Relaxed crystal structures

Ca2NdRuO6 (Pc), relaxed in r2SCAN:
{"group": "Pc", "cell": {"a": 5.547, "b": 5.851, "c": 9.744, "beta": 124.67}, "sites": [["Ca", "2a", 0, 0.1896, 0], ["Ca", "2a", 0.2647, 0.244, 0.7471], ["Nd", "2a", 0.5286, 0.3135, 0.4931], ["Ru", "2a", 0.7628, 0.2487, 0.2455], ["O", "2a", 0.1074, 0.199, 0.475], ["O", "2a", 0.4206, 0.2976, 0.0177], ["O", "2a", 0.5294, 0.073, 0.2993], ["O", "2a", 0.6562, 0.4712, 0.8129], ["O", "2a", 0.8654, 0.031, 0.6781], ["O", "2a", 0.9969, 0.4309, 0.1942]]}

Ca2NdFeO6 (Pc), relaxed in r2SCAN:
{"group": "Pc", "cell": {"a": 5.463, "b": 5.725, "c": 9.541, "beta": 124.57}, "sites": [["Ca", "2a", 0, 0.191, 0], ["Ca", "2a", 0.2648, 0.2443, 0.7484], ["Nd", "2a", 0.5278, 0.3102, 0.4955], ["Fe", "2a", 0.7632, 0.2487, 0.2469], ["O", "2a", 0.0878, 0.2098, 0.4711], ["O", "2a", 0.4397, 0.2876, 0.0245], ["O", "2a", 0.5361, 0.0739, 0.2946], ["O", "2a", 0.6496, 0.4783, 0.8069], ["O", "2a", 0.8743, 0.0219, 0.6872], ["O", "2a", 0.9919, 0.4288, 0.201]]}

NdMg2FeO6 (Pc), relaxed in r2SCAN:
{"group": "Pc", "cell": {"a": 5.175, "b": 5.413, "c": 9.136, "beta": 124.64}, "sites": [["Mg", "2a", 0, 0.1932, 0], ["Mg", "2a", 0.2339, 0.2471, 0.7262], ["Nd", "2a", 0.4914, 0.2978, 0.4713], ["Fe", "2a", 0.726, 0.2493, 0.2194], ["O", "2a", 0.033, 0.1968, 0.455], ["O", "2a", 0.3701, 0.2814, -0.0172], ["O", "2a", 0.4696, 0.0601, 0.2488], ["O", "2a", 0.6181, 0.4506, 0.7809], ["O", "2a", 0.8742, 0.0083, 0.6593], ["O", "2a", 0.9719, 0.4396, 0.1686]]}

NdMg2FeO6 (Pc), relaxed in r2SCAN+U:
{"group": "Pc", "cell": {"a": 5.19, "b": 5.435, "c": 9.171, "beta": 124.63}, "sites": [["Mg", "2a", 0, 0.1928, 0], ["Mg", "2a", 0.2328, 0.247, 0.7253], ["Nd", "2a", 0.49, 0.2976, 0.47], ["Fe", "2a", 0.7239, 0.2501, 0.2178], ["O", "2a", 0.0325, 0.1952, 0.454], ["O", "2a", 0.3675, 0.2831, -0.0188], ["O", "2a", 0.4648, 0.0614, 0.2469], ["O", "2a", 0.6158, 0.4502, 0.7803], ["O", "2a", 0.8714, 0.0087, 0.6567], ["O", "2a", 0.9701, 0.4403, 0.1675]]}

NdMg2RuO6 (Pc), relaxed in r2SCAN:
{"group": "Pc", "cell": {"a": 5.276, "b": 5.525, "c": 9.349, "beta": 124.69}, "sites": [["Mg", "2a", 0, 0.1911, 0], ["Mg", "2a", 0.226, 0.2443, 0.721], ["Nd", "2a", 0.4854, 0.3048, 0.4659], ["Ru", "2a", 0.7184, 0.2513, 0.2144], ["O", "2a", 0.0464, 0.1897, 0.4558], ["O", "2a", 0.3477, 0.2868, -0.0275], ["O", "2a", 0.4505, 0.065, 0.2492], ["O", "2a", 0.6133, 0.4404, 0.7808], ["O", "2a", 0.8577, 0.0188, 0.6463], ["O", "2a", 0.9722, 0.4416, 0.1598]]}

Sr2NdRuO6 (Pc), relaxed in r2SCAN:
{"group": "Pc", "cell": {"a": 5.722, "b": 6.053, "c": 10.037, "beta": 124.53}, "sites": [["Sr", "2a", 0, 0.1961, 0], ["Sr", "2a", 0.2635, 0.24, 0.7471], ["Nd", "2a", 0.5297, 0.313, 0.4924], ["Ru", "2a", 0.7632, 0.2515, 0.2476], ["O", "2a", 0.1137, 0.199, 0.4661], ["O", "2a", 0.4383, 0.3115, 0.0276], ["O", "2a", 0.5361, 0.0861, 0.3037], ["O", "2a", 0.6589, 0.4877, 0.8207], ["O", "2a", 0.8397, 0.0287, 0.6738], ["O", "2a", 0.9866, 0.4342, 0.1996]]}

Sr2NdRuO6 (P21/c), relaxed in r2SCAN:
{"group": "P2_1/c", "cell": {"a": 5.832, "b": 5.945, "c": 10.092, "beta": 124.67}, "sites": [["Sr", "4e", 0.2624, 0.044, 0.7504], ["Nd", "2a", 0, 0, 0], ["Ru", "2d", 0.5, 0, 0.5], ["O", "4e", 0.1858, 0.0283, 0.2734], ["O", "4e", 0.2757, 0.6887, 0.0444], ["O", "4e", 0.3656, 0.2303, 0.0495]]}

Ba2NdRuO6 (C2/m), relaxed in r2SCAN:
{"group": "C2/m", "cell": {"a": 10.396, "b": 6, "c": 6.038, "beta": 125.32}, "sites": [["Ba", "4i", 0.2488, 0, 0.7472], ["Nd", "2a", 0, 0, 0], ["Ru", "2d", 0, 0.5, 0.5], ["O", "4i", 0.2713, 0, 0.231], ["O", "8j", 0.021, 0.2699, 0.2931]]}
